Relaxed structures from a DFT study of the aqueous equilibrium [Cd(H2O)7]²⁺ ⇌ [Cd(OH)(H2O)5]⁺ + H2O + H⁺

They can include metastable forms and fragments. Learned potentials proposed many of the starting structures.

A dissolved species (1 Cd, 12 H and 6 O atoms, charge +2, singlet), relaxed in B3LYP-D4 in a continuum of water:
19
pbc="F F F"
Cd 0.057 -0.075 0.052
O -2.22 0.44 0.119
O -0.436 -1.707 -1.543
O 2.331 -0.607 0.003
O 0.468 1.509 -1.615
O 0.53 1.472 1.734
O -0.2 -1.709 1.699
H -2.585 0.42 1.019
H 1.426 1.842 1.663
H 2.744 -0.399 -0.851
H -0.883 -2.363 1.478
H -1.246 -1.507 -2.042
H 0.299 2.419 -1.317
H -2.413 1.333 -0.212
H -0.065 2.24 1.72
H 0.259 -1.803 -2.215
H -0.468 -1.342 2.558
H -0.097 1.391 -2.396
H 2.499 -1.553 0.143

A dissolved species (1 Cd, 14 H and 7 O atoms, charge +2, singlet), relaxed in B3LYP-D4 in a continuum of water:
22
pbc="F F F"
Cd -0.035 -0.099 -0.033
O 1.928 -1.476 -0.213
O 1.662 1.408 0.691
O -2.085 -0.75 -1.041
O -1.027 2.036 -0.659
O 0.645 0.129 -2.31
O -1.116 0.516 1.997
O -0.511 -2.184 1.073
H 2.378 0.947 1.157
H 2.225 -1.81 0.648
H -2.214 -0.335 -1.91
H -0.838 1.39 2.315
H -0.391 2.761 -0.549
H -1.465 -2.306 1.2
H 1.602 0.26 -2.401
H -1.771 2.269 -0.08
H 2.691 -0.997 -0.574
H 1.326 2.061 1.326
H -0.904 -0.095 2.721
H -2.116 -1.705 -1.211
H 0.245 0.927 -2.691
H -0.229 -2.947 0.544

A dissolved species (1 Cd, 10 H and 5 O atoms, charge +2, singlet), relaxed in B3LYP-D4 in a continuum of water:
16
pbc="F F F"
Cd 0.043 -0.068 -0.08
O 1.671 -0.642 1.449
O -1.176 -1.828 0.69
O -1.527 0.319 -1.713
O 1.619 -0.22 -1.72
O -0.141 2.046 0.758
H -1.079 -1.979 1.645
H 1.345 -0.655 2.365
H -2.4 0.56 -1.359
H 0.095 2.112 1.699
H 1.256 -0.485 -2.582
H -2.132 -1.738 0.539
H -1.284 1.049 -2.307
H 2.32 -0.865 -1.526
H -1.035 2.42 0.688
H 2.424 -0.029 1.454

A dissolved species (1 Cd, 12 H and 6 O atoms, charge +2, singlet), relaxed in B3LYP-D4 in a continuum of water:
19
pbc="F F F"
Cd 0.056 0.111 0.036
O 2.161 0.912 -0.578
O 0.517 0.86 2.2
O -0.386 -0.513 -2.17
O -2.048 -0.585 0.771
O 0.991 -1.973 0.521
O -0.804 2.23 -0.451
H 2.751 0.214 -0.906
H 2.115 1.564 -1.297
H 1.46 0.793 2.42
H 0.059 0.345 2.885
H 0.399 -0.867 -2.62
H -1.055 -1.214 -2.237
H -2.773 -0.21 0.243
H -2.166 -1.548 0.716
H 0.652 -2.68 -0.052
H 0.8 -2.267 1.427
H -1.304 2.61 0.29
H -1.426 2.217 -1.197

A dissolved species (1 Cd, 10 H and 5 O atoms, charge +2, singlet), relaxed in B3LYP-D4 in a continuum of water:
16
pbc="F F F"
Cd 0.017 -0.02 0.126
O -1.2 -1.965 -0.039
O 1.829 -1.169 -0.641
O -1.338 1.113 -1.319
O 1.394 1.788 0.484
O -0.673 0.148 2.289
H -1.167 -2.364 -0.924
H -2.145 -1.84 0.15
H 2.485 -0.611 -1.091
H 1.605 -1.869 -1.278
H -1.808 0.532 -1.941
H -0.865 1.757 -1.873
H 1.851 2.08 -0.323
H 0.916 2.571 0.805
H -0.015 0.558 2.876
H -0.887 -0.708 2.698

A dissolved species (1 Cd, 14 H and 7 O atoms, charge +2, singlet), relaxed in B3LYP-D4 in a continuum of water:
22
pbc="F F F"
Cd -0.046 -0.085 -0.046
O 1.873 -1.506 -0.3
O 1.661 1.381 0.721
O -2.037 -0.794 -1.102
O -1.07 2.041 -0.643
O 0.659 0.249 -2.31
O -1.122 0.551 1.991
O -0.502 -2.141 1.133
H 2.464 0.89 0.958
H 2.164 -1.882 0.546
H -2.102 -0.46 -2.012
H -0.919 1.466 2.244
H -0.485 2.783 -0.422
H -1.442 -2.23 1.361
H 1.624 0.303 -2.405
H -1.878 2.202 -0.129
H 2.648 -1.032 -0.642
H 1.399 1.842 1.534
H -0.831 0.011 2.744
H -2.086 -1.76 -1.183
H 0.326 1.1 -2.637
H -0.299 -2.927 0.602

A dissolved species (1 Cd, 14 H and 7 O atoms, charge +2, singlet), relaxed in B3LYP-D4 in a continuum of water:
22
pbc="F F F"
Cd -0.034 -0.106 -0.039
O 1.924 -1.484 -0.234
O 1.666 1.391 0.696
O -2.072 -0.763 -1.056
O -1.031 2.029 -0.652
O 0.654 0.14 -2.314
O -1.122 0.51 1.991
O -0.496 -2.185 1.089
H 2.319 0.951 1.263
H 2.213 -1.83 0.625
H -2.188 -0.359 -1.931
H -0.881 1.404 2.281
H -0.393 2.756 -0.566
H -1.445 -2.298 1.261
H 1.615 0.247 -2.402
H -1.761 2.269 -0.059
H 2.688 -0.991 -0.575
H 1.303 2.109 1.241
H -0.876 -0.069 2.731
H -2.115 -1.72 -1.212
H 0.276 0.951 -2.692
H -0.245 -2.955 0.554

A dissolved species with 12 outer waters (1 Cd, 38 H and 19 O atoms, charge +2, singlet), relaxed in B3LYP-D4 in a continuum of water:
58
pbc="F F F"
Cd -0.183 0.251 -1.08
O 1.737 -1.144 -1.493
O 1.307 1.484 0.369
O -1.078 -1.239 -2.747
O -2.037 1.451 -2.157
O 0.887 1.655 -2.695
O -1.617 1.139 0.706
O -0.607 -1.69 0.264
H 2.264 1.24 0.342
H 2.195 -1.434 -0.672
H -0.716 -1.048 -3.625
H -1.695 2.099 0.5
H -2.055 2.324 -1.708
H -1.561 -1.84 0.482
H 1.842 1.419 -2.711
H -2.824 0.992 -1.802
H 2.402 -0.594 -1.96
H 1.01 1.359 1.304
H -1.122 1.071 1.558
H -0.786 -2.154 -2.526
H 0.867 2.548 -2.288
H -0.386 -2.449 -0.329
O 0.851 3.825 -0.911
H 1.491 4.541 -0.778
H 1.124 3.084 -0.312
O -3.247 -2.306 0.62
H -3.655 -1.476 0.263
H -3.593 -2.407 1.519
O 0.942 -1.705 2.472
H 0.732 -2.434 3.076
H 0.316 -1.793 1.704
O 3.5 0.783 -2.46
H 3.863 0.859 -1.546
H 4.257 0.702 -3.059
O 0.153 0.911 2.761
H 0.218 1.361 3.636
H 0.439 -0.023 2.881
O 0.319 2.18 5.202
H 0.917 2.944 5.192
H -0.533 2.543 5.491
O -3.892 0.124 -0.372
H -3.175 0.523 0.178
H -4.709 0.576 -0.113
O -2.958 -4.515 -1.016
H -3.152 -3.77 -0.399
H -3.045 -5.318 -0.479
O 3.944 0.737 0.231
H 3.813 -0.193 0.54
H 4.602 1.136 0.82
O -0.461 -3.661 -1.629
H -1.318 -4.126 -1.449
H 0.198 -4.341 -1.829
O 3.119 -1.77 0.845
H 3.644 -2.58 0.922
H 2.415 -1.824 1.54
O -1.794 3.629 -0.441
H -2.307 4.427 -0.245
H -0.859 3.914 -0.584

A dissolved species with 12 outer waters (1 Cd, 38 H and 19 O atoms, charge +2, singlet), relaxed in B3LYP-D4 in a continuum of water:
58
pbc="F F F"
Cd -0.616 0.436 -1.018
O 1.279 -0.945 -1.68
O 0.886 1.379 0.578
O -1.574 -0.585 -2.972
O -2.381 1.921 -1.747
O 0.501 2.063 -2.383
O -2.014 0.863 1.002
O -1.133 -1.754 -0.091
H 1.846 1.175 0.462
H 1.774 -1.297 -0.895
H -1.307 -1.527 -2.975
H -2.21 1.827 0.994
H -2.583 2.565 -1.036
H -2.103 -1.755 0.082
H 1.455 1.825 -2.449
H -3.177 1.355 -1.849
H 1.927 -0.37 -2.14
H 0.644 1.075 1.488
H -1.445 0.704 1.793
H -2.545 -0.578 -2.817
H 0.475 2.875 -1.837
H -0.972 -2.398 -0.815
O 3.518 0.692 0.238
H 3.368 -0.271 0.42
H 4.197 0.993 0.86
O 0.453 -2.183 2.074
H 0.259 -3.008 2.544
H -0.189 -2.134 1.321
O 2.663 -1.849 0.48
H 1.958 -2.048 1.141
H 3.17 -2.683 0.337
O -0.106 0.369 2.879
H 0.117 -0.588 2.806
H 0.02 0.643 3.817
O 3.055 1.053 -2.423
H 3.799 1.15 -3.036
H 3.432 1.013 -1.513
O 0.249 3.896 -0.204
H 0.847 4.601 0.085
H 0.575 3.064 0.222
O -0.309 -2.997 -2.424
H 0.005 -3.835 -2.794
H 0.475 -2.408 -2.325
O -2.355 3.543 0.49
H -1.437 3.869 0.319
H -2.856 4.283 0.865
O 4.137 -4.122 -0.01
H 3.64 -4.801 -0.492
H 4.447 -4.572 0.792
O -4.169 -0.161 -2.115
H -5.054 -0.236 -2.499
H -4.211 -0.566 -1.215
O 0.217 1.264 5.463
H -0.365 0.831 6.108
H 1.111 1.132 5.816
O -3.752 -1.091 0.408
H -3.279 -0.3 0.772
H -4.358 -1.398 1.098

A dissolved species with 12 outer waters (1 Cd, 36 H and 18 O atoms, charge +2, singlet), relaxed in B3LYP-D4 in a continuum of water:
55
pbc="F F F"
Cd 0.381 0.418 0.06
O 2.673 0.952 0.203
O -0.001 0.784 2.37
O -0.012 -0.042 -2.184
O -1.921 -0.164 0.197
O 1.202 -1.728 0.498
O 0.083 2.709 -0.4
H 3.162 0.242 -0.272
H 2.842 1.808 -0.271
H 0.889 0.824 2.793
H -0.441 -0.043 2.666
H 0.826 -0.177 -2.703
H -0.522 -0.885 -2.214
H -2.501 0.638 0.156
H -2.031 -0.565 1.087
H 0.488 -2.414 0.487
H 1.601 -1.786 1.409
H -0.426 3.059 0.37
H -0.547 2.72 -1.166
O -1.53 -1.549 2.551
H -2.19 -1.831 3.201
H -1.335 -2.338 1.997
O -3.269 2.166 0.004
H -2.765 2.624 0.716
H -4.205 2.229 0.246
O 3.394 -1.363 -1.087
H 2.635 -1.728 -0.571
H 4.137 -1.97 -0.956
O 2.352 -1.873 2.94
H 2.533 -0.916 3.093
H 1.699 -2.117 3.614
O 2.66 0.846 2.93
H 2.843 0.988 1.97
H 3.23 1.455 3.423
O 2.668 3.344 -1.042
H 3.034 4.089 -0.543
H 1.706 3.328 -0.825
O -3.812 -2.777 -3.387
H -4.677 -2.859 -2.954
H -3.948 -2.103 -4.072
O -1.429 3.082 1.84
H -0.976 2.3 2.236
H -1.418 3.781 2.511
O -1.745 -2.128 -1.669
H -2.042 -1.414 -1.057
H -2.507 -2.334 -2.259
O -1.71 2.239 -2.39
H -1.261 1.371 -2.456
H -2.401 2.127 -1.706
O 2.367 -0.326 -3.396
H 2.401 -0.946 -4.14
H 2.836 -0.779 -2.654
O -0.913 -3.424 0.567
H -0.805 -4.386 0.542
H -1.302 -3.157 -0.304

A dissolved species with 12 outer waters (1 Cd, 36 H and 18 O atoms, charge +2, singlet), relaxed in B3LYP-D4 in a continuum of water:
55
pbc="F F F"
Cd 0.751 0.198 0.237
O 2.934 0.422 -0.561
O 1.362 1.42 2.126
O 0.26 -0.933 -1.777
O -1.403 -0.218 1.11
O 1.393 -1.85 1.234
O 0.046 2.21 -0.733
H 3.033 -0.235 -1.287
H 2.962 1.316 -0.982
H 1.82 0.776 2.721
H 0.512 1.645 2.576
H 1.111 -1.309 -2.107
H -0.368 -1.682 -1.641
H -2.078 -0.161 0.386
H -1.405 -1.165 1.382
H 2.017 -2.406 0.711
H 0.569 -2.382 1.345
H -0.466 2.801 -0.117
H -0.557 1.969 -1.48
O -1.799 -2.676 -1.238
H -2.146 -3.318 -1.876
H -2.435 -1.92 -1.229
O -1.791 1.816 -5.305
H -1.144 2.468 -5.617
H -1.728 1.087 -5.944
O -3.085 -0.261 -1.028
H -2.634 0.294 -1.715
H -4.019 -0.006 -1.026
O 2.581 2.965 -1.478
H 1.62 2.83 -1.292
H 2.637 3.125 -2.432
O -1.41 1.048 -2.692
H -1.51 1.299 -3.641
H -0.755 0.316 -2.647
O 2.805 -1.709 -2.319
H 3.028 -2.422 -1.675
H 3.261 -1.925 -3.146
O -1.217 1.842 2.914
H -1.661 1.781 3.792
H -1.465 1.042 2.398
O 2.583 -0.664 3.413
H 2.207 -0.953 4.258
H 2.163 -1.237 2.729
O -1.244 3.784 1.029
H -2.15 4.01 0.768
H -1.339 3.151 1.785
O -1.088 -2.94 1.367
H -1.412 -3.061 0.441
H -1.493 -3.636 1.906
O -2.417 1.783 5.396
H -2.236 0.976 5.903
H -3.385 1.831 5.354
O 3.181 -3.398 -0.206
H 4.067 -3.401 0.192
H 2.934 -4.334 -0.278
